Relaxed structures from a DFT study of BuOH adsorbed on β-Si3N4(0001) with 6.0 NH2 and 6.0 NH per nm²

They can include metastable forms and reference structures, such as a clean host or a free molecule. Learned potentials proposed many of the starting structures, and made any amorphous part.

A slab (C4H55N69OSi45), relaxed in r2SCAN+rVV10 with the first 60 atoms held:
174
Lattice="13.1581 0 0 -6.5791 11.3953 0 0 0 30" pbc="T T F"
H 10.907 0.976 5
H 6.859 1.361 5
H 1.971 1.461 5
H 4.328 4.775 5
H 0.28 5.159 5
H 8.55 5.26 5
H -2.251 8.573 5
H 6.859 8.957 5
H 1.971 9.058 5
H 4.546 1.866 5.36
H -0.657 2.727 5.36
H 9.268 3.005 5.359
H -2.033 5.664 5.36
H 5.922 6.525 5.36
H 2.689 6.803 5.359
H 4.546 9.463 5.36
H -0.657 10.323 5.36
H -3.89 10.602 5.359
N 8.772 0 6.197
Si 10.487 0.212 6.197
Si 7.731 1.379 6.197
Si 1.52 2.207 6.197
N -0.203 2.392 6.197
N 4.609 2.426 6.197
N 8.752 2.779 6.197
N 2.193 3.798 6.197
Si 3.908 4.011 6.197
Si 1.152 5.177 6.197
Si 8.099 6.006 6.197
N -1.97 6.225 6.197
N 6.376 6.191 6.197
N 2.173 6.577 6.197
N -4.386 7.597 6.197
Si -2.672 7.809 6.197
Si 7.731 8.975 6.197
Si 1.52 9.804 6.197
N -0.203 9.989 6.197
N 4.609 10.023 6.197
N -4.406 10.375 6.197
N 4.386 0 7.649
N 10.985 1.02 7.649
N 1.97 1.372 7.649
N 6.782 1.406 7.649
Si 5.059 1.591 7.649
Si -1.152 2.42 7.649
Si 9.251 3.586 7.649
N -2.193 3.799 7.649
N 4.406 4.818 7.649
N 0.203 5.205 7.649
N 8.549 5.171 7.649
Si -1.52 5.389 7.649
Si 5.427 6.218 7.649
Si 2.672 7.384 7.649
N 4.386 7.597 7.649
N -2.173 8.617 7.649
N 1.97 8.969 7.649
N 6.782 9.003 7.649
Si 5.059 9.188 7.649
Si -1.152 10.017 7.649
Si -3.908 11.183 7.649
Si 10.489 0.199 9.1
Si 7.736 1.389 9.102
Si 1.512 2.209 9.101
N -0.217 2.392 9.099
N 4.619 2.413 9.095
N 8.759 2.792 9.095
N 2.195 3.8 9.117
Si 3.915 3.999 9.102
Si 1.161 5.187 9.096
Si 8.084 6.008 9.101
N -1.964 6.211 9.094
N 6.359 6.191 9.096
N 2.179 6.592 9.097
N -4.386 7.598 9.13
Si -2.666 7.798 9.102
Si 7.738 8.988 9.103
Si 1.504 9.803 9.103
N -0.22 9.988 9.096
N 4.617 10.01 9.096
N -4.399 10.389 9.096
N 2.19 11.394 9.129
N 0.213 5.209 10.545
N 10.974 1.006 10.555
N 1.965 1.383 10.552
N 6.794 1.419 10.556
Si 5.073 1.589 10.559
Si -1.168 2.405 10.551
Si 9.243 3.604 10.555
N 4.41 4.801 10.555
N 8.532 5.177 10.556
Si -1.505 5.386 10.555
Si 5.415 6.202 10.559
Si 2.664 7.399 10.562
N -2.17 8.601 10.556
N 1.952 8.975 10.559
N 6.795 9.014 10.557
Si 5.076 9.18 10.555
Si -1.165 10.006 10.558
Si -3.914 11.201 10.558
N 4.386 0 10.652
N 10.962 3.797 10.655
N 4.384 7.594 10.654
N -0.153 2.379 11.927
N 4.573 2.458 11.942
N 8.747 2.728 11.938
N 6.422 6.209 11.94
N -2.019 6.253 11.935
N 2.159 6.531 11.949
N -0.158 10.014 11.941
N 4.567 10.05 11.937
N -4.418 10.333 11.943
Si 10.47 0.219 12.011
Si 7.716 1.365 12.021
Si 1.546 2.201 12.025
Si 3.898 4.028 12.025
Si 1.154 5.153 11.998
Si 8.116 6.01 12.019
Si -2.683 7.827 12.02
Si 7.721 8.963 12.023
Si 1.536 9.806 12.023
N 2.191 3.792 12.13
N 8.767 0.005 12.183
N -4.386 7.6 12.184
H 4.165 1.83 12.633
H 9.483 2.731 12.639
H -2.429 5.629 12.628
H 2.927 6.457 12.62
H 6.072 6.869 12.633
H 4.148 9.419 12.62
H -3.672 10.307 12.637
H -0.501 10.691 12.622
H -0.668 2.594 12.768
N 6.724 1.294 13.432
N 4.292 4.929 13.434
N 8.681 5.176 13.431
N -2.241 8.723 13.43
N 6.722 8.882 13.431
N 2.111 8.986 13.43
N 10.938 1.082 13.451
N 2.092 1.432 13.46
N 0.263 5.236 13.498
H 6.056 2.036 13.584
H 8.312 4.248 13.584
H -0.44 4.513 13.608
H 5.261 5.13 13.627
H -0.243 6.114 13.57
H 1.843 8.024 13.574
H -1.264 8.939 13.567
H 6.046 9.617 13.574
H 1.801 0.493 13.679
H 11.902 0.983 13.738
H 10.34 0.864 14.238
H 7.204 1.042 14.285
H 2.148 2.039 14.271
H 3.772 4.67 14.268
H 8.623 5.729 14.276
H -2.678 8.41 14.285
H 7.211 8.653 14.284
H 2.069 9.52 14.286
H 1.457 4.54 14.704
H -0.113 2.644 15.014
H 10.725 3.494 15.226
O 2.023 4.099 15.383
H -1.337 4.742 15.806
C -0.563 2.716 16.011
C -1.7 3.731 16.001
H -0.968 1.722 16.228
C 1.375 4.258 16.637
H 0.745 5.156 16.619
C 0.551 3.03 17.006
H 10.94 3.747 16.963
H 1.231 2.175 17.07
H 2.146 4.42 17.396
H 0.128 3.176 18.008

A slab (C4H55N69OSi45), relaxed in r2SCAN+rVV10 with the first 60 atoms held:
174
Lattice="13.1581 0 0 -6.5791 11.3953 0 0 0 30" pbc="T T F"
H 10.907 0.976 5
H 6.859 1.361 5
H 1.971 1.461 5
H 4.328 4.775 5
H 0.28 5.159 5
H 8.55 5.26 5
H -2.251 8.573 5
H 6.859 8.957 5
H 1.971 9.058 5
H 4.546 1.866 5.36
H -0.657 2.727 5.36
H 9.268 3.005 5.359
H -2.033 5.664 5.36
H 5.922 6.525 5.36
H 2.689 6.803 5.359
H 4.546 9.463 5.36
H -0.657 10.323 5.36
H -3.89 10.602 5.359
N 8.772 0 6.197
Si 10.487 0.212 6.197
Si 7.731 1.379 6.197
Si 1.52 2.207 6.197
N -0.203 2.392 6.197
N 4.609 2.426 6.197
N 8.752 2.779 6.197
N 2.193 3.798 6.197
Si 3.908 4.011 6.197
Si 1.152 5.177 6.197
Si 8.099 6.006 6.197
N -1.97 6.225 6.197
N 6.376 6.191 6.197
N 2.173 6.577 6.197
N -4.386 7.597 6.197
Si -2.672 7.809 6.197
Si 7.731 8.975 6.197
Si 1.52 9.804 6.197
N -0.203 9.989 6.197
N 4.609 10.023 6.197
N -4.406 10.375 6.197
N 4.386 0 7.649
N 10.985 1.02 7.649
N 1.97 1.372 7.649
N 6.782 1.406 7.649
Si 5.059 1.591 7.649
Si -1.152 2.42 7.649
Si 9.251 3.586 7.649
N -2.193 3.799 7.649
N 4.406 4.818 7.649
N 0.203 5.205 7.649
N 8.549 5.171 7.649
Si -1.52 5.389 7.649
Si 5.427 6.218 7.649
Si 2.672 7.384 7.649
N 4.386 7.597 7.649
N -2.173 8.617 7.649
N 1.97 8.969 7.649
N 6.782 9.003 7.649
Si 5.059 9.188 7.649
Si -1.152 10.017 7.649
Si -3.908 11.183 7.649
N 8.773 -0.001 9.129
Si 10.493 0.2 9.102
Si 7.739 1.389 9.103
Si 1.506 2.207 9.102
N -0.219 2.391 9.095
N 4.614 2.413 9.095
N 8.757 2.793 9.095
N 2.192 3.797 9.132
Si 3.913 4 9.104
Si 1.159 5.189 9.103
Si 8.084 6.008 9.102
N -1.963 6.212 9.094
N 6.359 6.191 9.095
N 2.182 6.59 9.096
N -4.387 7.598 9.131
Si -2.666 7.797 9.1
Si 7.737 8.988 9.103
Si 1.508 9.804 9.102
N -0.217 9.987 9.093
N 4.62 10.011 9.095
N -4.397 10.389 9.095
N 10.989 1.004 10.555
N 1.949 1.37 10.562
N 6.796 1.414 10.556
Si 5.078 1.584 10.552
Si -1.172 2.413 10.552
Si 9.238 3.604 10.557
N 10.957 3.801 10.644
N 4.408 4.803 10.558
N 0.215 5.222 10.557
N 8.528 5.179 10.557
Si -1.506 5.385 10.555
Si 5.415 6.207 10.556
Si 2.67 7.4 10.558
N 4.389 7.6 10.648
N -2.167 8.597 10.554
N 1.954 8.972 10.556
N 6.799 9.027 10.561
Si 5.077 9.187 10.559
Si -1.159 10.001 10.554
Si -3.906 11.195 10.555
N -2.189 11.392 10.646
N -0.168 2.445 11.932
N 4.562 2.453 11.925
N 8.74 2.731 11.939
N -2.017 6.245 11.94
N 6.422 6.231 11.936
N 2.181 6.523 11.941
N -0.156 10.011 11.937
N 4.561 10.054 11.94
N -4.384 10.321 11.948
Si 10.47 0.231 12.018
Si 7.715 1.366 12.028
Si 1.525 2.224 12.007
Si 3.901 4.027 12.028
Si 1.147 5.165 12.019
Si 8.115 6.011 12.021
Si -2.677 7.819 12.016
Si 7.729 8.962 12.023
Si 1.539 9.806 12.018
N 8.768 0.002 12.179
N 2.193 3.799 12.172
N -4.382 7.6 12.185
H 9.489 2.697 12.63
H -0.5 3.14 12.6
H -2.439 5.613 12.62
H 2.933 6.471 12.63
H 6.08 6.903 12.621
H 4.142 9.421 12.62
H -3.6 10.224 12.596
H -0.493 10.696 12.613
H 4.336 1.833 12.692
H 1.743 0.364 13.377
N 10.909 1.139 13.421
N 6.736 1.264 13.442
N 4.347 4.91 13.442
N 0.152 5.09 13.433
N 8.673 5.18 13.43
N -2.232 8.727 13.418
N 6.729 8.904 13.43
N 2.103 8.977 13.425
N 1.939 1.359 13.478
H 11.885 1.365 13.544
H 5.332 5.134 13.497
H -1.25 8.931 13.543
H 8.341 4.237 13.573
H -0.519 5.834 13.561
H 1.804 8.023 13.565
H 6.051 9.643 13.556
H 6.069 1.97 13.714
H 1.348 1.716 14.225
H 10.482 0.828 14.282
H 7.205 0.888 14.253
H 4.077 4.389 14.271
H 0.676 4.92 14.281
H 8.611 5.722 14.281
H -2.656 8.402 14.275
H 7.217 8.695 14.289
H 2.06 9.512 14.281
H 3.372 1.776 14.495
H -3.279 10.836 15.047
O 4.101 2.147 15.054
C -3.453 10.824 16.127
H -3.961 8.705 16.156
H -4.489 11.152 16.282
C 3.826 1.866 16.415
H -2.262 9.05 16.501
H 5.107 0.156 16.56
H 2.787 2.137 16.66
C -3.285 9.405 16.654
C 4.071 0.416 16.803
H 4.476 2.52 17.004
H -3.491 9.354 17.725
H 3.968 0.333 17.892

A slab (C4H55N69OSi45), relaxed in r2SCAN+rVV10 with the first 60 atoms held:
174
Lattice="13.1581 0 0 -6.5791 11.3953 0 0 0 30" pbc="T T F"
H 10.907 0.976 5
H 6.859 1.361 5
H 1.971 1.461 5
H 4.328 4.775 5
H 0.28 5.159 5
H 8.55 5.26 5
H -2.251 8.573 5
H 6.859 8.957 5
H 1.971 9.058 5
H 4.546 1.866 5.36
H -0.657 2.727 5.36
H 9.268 3.005 5.359
H -2.033 5.664 5.36
H 5.922 6.525 5.36
H 2.689 6.803 5.359
H 4.546 9.463 5.36
H -0.657 10.323 5.36
H -3.89 10.602 5.359
N 8.772 0 6.197
Si 10.487 0.212 6.197
Si 7.731 1.379 6.197
Si 1.52 2.207 6.197
N -0.203 2.392 6.197
N 4.609 2.426 6.197
N 8.752 2.779 6.197
N 2.193 3.798 6.197
Si 3.908 4.011 6.197
Si 1.152 5.177 6.197
Si 8.099 6.006 6.197
N -1.97 6.225 6.197
N 6.376 6.191 6.197
N 2.173 6.577 6.197
N -4.386 7.597 6.197
Si -2.672 7.809 6.197
Si 7.731 8.975 6.197
Si 1.52 9.804 6.197
N -0.203 9.989 6.197
N 4.609 10.023 6.197
N -4.406 10.375 6.197
N 4.386 0 7.649
N 10.985 1.02 7.649
N 1.97 1.372 7.649
N 6.782 1.406 7.649
Si 5.059 1.591 7.649
Si -1.152 2.42 7.649
Si 9.251 3.586 7.649
N -2.193 3.799 7.649
N 4.406 4.818 7.649
N 0.203 5.205 7.649
N 8.549 5.171 7.649
Si -1.52 5.389 7.649
Si 5.427 6.218 7.649
Si 2.672 7.384 7.649
N 4.386 7.597 7.649
N -2.173 8.617 7.649
N 1.97 8.969 7.649
N 6.782 9.003 7.649
Si 5.059 9.188 7.649
Si -1.152 10.017 7.649
Si -3.908 11.183 7.649
Si 10.494 0.199 9.102
Si 7.741 1.388 9.1
Si 1.506 2.209 9.101
N -0.22 2.388 9.096
N 4.616 2.414 9.097
N 8.76 2.792 9.095
N 2.191 3.798 9.123
Si 3.91 4.002 9.102
Si 1.159 5.189 9.102
Si 8.084 6.006 9.102
N -1.962 6.211 9.096
N 6.359 6.189 9.096
N 2.181 6.591 9.094
N -4.387 7.597 9.13
Si -2.666 7.796 9.102
Si 7.738 8.988 9.103
Si 1.506 9.804 9.102
N -0.219 9.988 9.096
N 4.618 10.01 9.095
N -4.399 10.39 9.096
N 2.195 11.394 9.128
Si 5.08 1.584 10.549
N 10.986 1.002 10.558
N 1.955 1.379 10.556
N 6.799 1.405 10.554
Si -1.165 2.407 10.557
Si 9.248 3.605 10.555
N 4.4 4.806 10.555
N 0.22 5.217 10.554
N 8.53 5.175 10.556
Si -1.498 5.387 10.559
Si 5.413 6.204 10.558
Si 2.667 7.399 10.556
N 4.386 7.597 10.65
N -2.173 8.601 10.556
N 1.952 8.974 10.556
N 6.794 9.018 10.557
Si 5.074 9.183 10.557
Si -1.165 10.002 10.555
Si -3.913 11.2 10.558
N 4.387 0 10.655
N -2.192 3.799 10.652
N -0.162 2.408 11.942
N 4.592 2.475 11.924
N 8.75 2.727 11.936
N 6.418 6.208 11.941
N -2.013 6.256 11.936
N 2.167 6.528 11.936
N -0.159 10.01 11.938
N 4.561 10.049 11.939
N -4.403 10.32 11.942
Si 10.473 0.226 12.021
Si 7.729 1.362 12.014
Si 1.532 2.222 12.015
Si 3.897 4.034 12.025
Si 1.141 5.164 12.029
Si 8.114 6.004 12.022
Si -2.685 7.822 12.019
Si 7.72 8.957 12.021
Si 1.536 9.799 12.022
N 2.197 3.798 12.16
N 8.769 7.595 12.184
N 2.188 11.39 12.186
H 9.505 2.681 12.62
H -0.496 3.097 12.617
H -2.403 5.622 12.631
H 2.908 6.505 12.634
H 6.073 6.876 12.629
H 4.148 9.415 12.622
H -3.643 10.257 12.619
H -0.526 10.649 12.639
H 4.574 1.886 12.744
N 10.906 1.133 13.425
N 6.742 1.335 13.449
N 4.321 4.897 13.45
N 0.165 5.085 13.428
N 8.678 5.174 13.427
N -2.247 8.726 13.431
N 6.721 8.891 13.429
N 2.092 8.971 13.432
H 1.571 0.425 13.481
N 1.863 1.398 13.518
H 11.881 1.357 13.564
H 8.381 4.22 13.568
H 5.284 5.127 13.64
H -0.489 5.819 13.642
H 1.772 8.026 13.586
H -1.26 8.881 13.582
H 6.05 9.633 13.567
H 6.31 2.215 13.702
H 2.827 1.402 13.826
H 7.243 0.97 14.248
H 0.524 4.599 14.244
H 10.466 0.838 14.285
H 3.791 4.684 14.282
H 8.642 5.706 14.285
H -2.689 8.39 14.277
H 7.211 8.67 14.284
H 2.069 9.514 14.283
H 1.231 2.455 14.853
H -1.616 3.593 14.959
H -2.354 5.991 15.226
O 0.956 3.09 15.559
H -0.429 1.569 15.808
C -1.396 3.489 16.027
C -0.199 2.567 16.203
H -0.211 5.26 16.291
C -2.28 5.851 16.308
H 10.882 3.02 16.486
C -1.168 4.866 16.643
H 9.908 5.485 16.657
H -2.107 6.827 16.767
H 0.019 2.448 17.273
H -1.074 4.763 17.73

A slab (C4H55N69OSi45), relaxed in r2SCAN+rVV10 with the first 60 atoms held:
174
Lattice="13.1581 0 0 -6.5791 11.3953 0 0 0 30" pbc="T T F"
H 10.907 0.976 5
H 6.859 1.361 5
H 1.971 1.461 5
H 4.328 4.775 5
H 0.28 5.159 5
H 8.55 5.26 5
H -2.251 8.573 5
H 6.859 8.957 5
H 1.971 9.058 5
H 4.546 1.866 5.36
H -0.657 2.727 5.36
H 9.268 3.005 5.359
H -2.033 5.664 5.36
H 5.922 6.525 5.36
H 2.689 6.803 5.359
H 4.546 9.463 5.36
H -0.657 10.323 5.36
H -3.89 10.602 5.359
N 8.772 0 6.197
Si 10.487 0.212 6.197
Si 7.731 1.379 6.197
Si 1.52 2.207 6.197
N -0.203 2.392 6.197
N 4.609 2.426 6.197
N 8.752 2.779 6.197
N 2.193 3.798 6.197
Si 3.908 4.011 6.197
Si 1.152 5.177 6.197
Si 8.099 6.006 6.197
N -1.97 6.225 6.197
N 6.376 6.191 6.197
N 2.173 6.577 6.197
N -4.386 7.597 6.197
Si -2.672 7.809 6.197
Si 7.731 8.975 6.197
Si 1.52 9.804 6.197
N -0.203 9.989 6.197
N 4.609 10.023 6.197
N -4.406 10.375 6.197
N 4.386 0 7.649
N 10.985 1.02 7.649
N 1.97 1.372 7.649
N 6.782 1.406 7.649
Si 5.059 1.591 7.649
Si -1.152 2.42 7.649
Si 9.251 3.586 7.649
N -2.193 3.799 7.649
N 4.406 4.818 7.649
N 0.203 5.205 7.649
N 8.549 5.171 7.649
Si -1.52 5.389 7.649
Si 5.427 6.218 7.649
Si 2.672 7.384 7.649
N 4.386 7.597 7.649
N -2.173 8.617 7.649
N 1.97 8.969 7.649
N 6.782 9.003 7.649
Si 5.059 9.188 7.649
Si -1.152 10.017 7.649
Si -3.908 11.183 7.649
N 8.772 -0.001 9.124
Si 10.492 0.2 9.103
Si 7.741 1.388 9.098
Si 1.507 2.209 9.1
N -0.22 2.388 9.098
N 4.614 2.415 9.094
N 8.759 2.793 9.094
N 2.191 3.798 9.126
Si 3.909 4.003 9.101
Si 1.157 5.189 9.108
Si 8.084 6.007 9.102
N -1.96 6.209 9.098
N 6.359 6.19 9.096
N 2.18 6.591 9.094
N -4.386 7.597 9.13
Si -2.665 7.794 9.101
Si 7.738 8.988 9.103
Si 1.507 9.805 9.101
N -0.219 9.988 9.095
N 4.619 10.011 9.095
N -4.398 10.39 9.096
N 6.796 1.406 10.549
Si 5.079 1.586 10.546
N 10.977 1.004 10.559
N 1.96 1.381 10.555
Si -1.168 2.401 10.557
Si 9.245 3.603 10.555
N 4.401 4.807 10.553
N 0.221 5.213 10.565
N 8.531 5.176 10.556
Si -1.496 5.382 10.562
Si 5.412 6.207 10.557
Si 2.667 7.401 10.554
N 4.387 7.601 10.65
N -2.171 8.599 10.556
N 1.954 8.976 10.553
N 6.796 9.022 10.558
Si 5.075 9.188 10.559
Si -1.163 10.002 10.554
Si -3.91 11.201 10.556
N 4.388 0 10.653
N 10.965 3.795 10.656
N -0.157 2.379 11.936
N 4.589 2.477 11.919
N 8.74 2.73 11.936
N -2.022 6.248 11.939
N 6.42 6.214 11.939
N 2.164 6.533 11.93
N -0.159 10.007 11.937
N 4.569 10.058 11.942
N -4.394 10.321 11.945
Si 10.474 0.23 12.031
Si 7.723 1.359 12.009
Si 1.538 2.221 12.013
Si 3.896 4.037 12.025
Si 8.114 6.008 12.019
Si -2.684 7.82 12.016
Si 7.721 8.961 12.022
Si 1.536 9.798 12.019
Si 1.143 5.17 12.051
N 2.196 3.798 12.176
N 8.77 7.599 12.183
N 2.184 11.39 12.174
H 9.5 2.675 12.614
H -2.448 5.618 12.618
H 2.883 6.546 12.649
H 6.076 6.886 12.624
H 4.171 9.423 12.633
H -3.614 10.226 12.597
H -0.52 10.654 12.634
H 4.51 1.869 12.722
H -0.579 2.884 12.708
H 1.785 0.384 13.431
N 6.732 1.325 13.441
N 4.342 4.896 13.44
N 8.683 5.18 13.426
N -2.244 8.726 13.427
N 6.724 8.897 13.431
N 2.088 8.972 13.433
N 10.839 1.124 13.453
N 1.898 1.392 13.508
N 0.271 5.236 13.52
H 8.385 4.225 13.561
H 5.301 5.143 13.621
H -0.534 5.844 13.555
H 1.741 8.039 13.609
H -1.257 8.887 13.57
H 6.07 9.653 13.575
H 6.273 2.193 13.681
H 11.763 1.357 13.788
H 2.797 1.59 13.927
H 0.134 4.402 14.078
H 10.23 0.924 14.233
H 7.232 0.972 14.247
H 3.788 4.771 14.271
H 8.628 5.713 14.282
H -2.679 8.385 14.274
H 7.223 8.678 14.282
H 2.093 9.528 14.276
H 0.693 2.067 14.564
O -0.084 2.497 15.02
H 2.136 3.923 15.243
H 2.093 6.213 16.151
C 2.16 4.063 16.33
H 3.731 5.582 16.343
C 0.138 2.524 16.422
H 0.103 4.657 16.536
H 0.785 1.685 16.716
H 2.827 3.293 16.737
C 2.692 5.452 16.657
H -0.829 2.378 16.912
C 0.753 3.84 16.871
H 2.649 5.645 17.732
H 0.766 3.874 17.967

The free adsorbate (C4H10O), relaxed in r2SCAN+rVV10:
15
C4H10O
C -1.654 0.197 -0.322
C -0.568 -0.872 -0.279
C 0.558 -0.572 0.711
C 1.305 0.723 0.429
O 1.926 0.738 -0.852
H -1.273 1.155 -0.68
H -2.469 -0.096 -0.984
H -2.076 0.365 0.672
H -0.145 -1.015 -1.28
H -1.016 -1.834 -0.015
H 0.145 -0.514 1.725
H 1.277 -1.397 0.703
H 0.637 1.587 0.541
H 2.117 0.848 1.146
H 1.234 0.687 -1.517
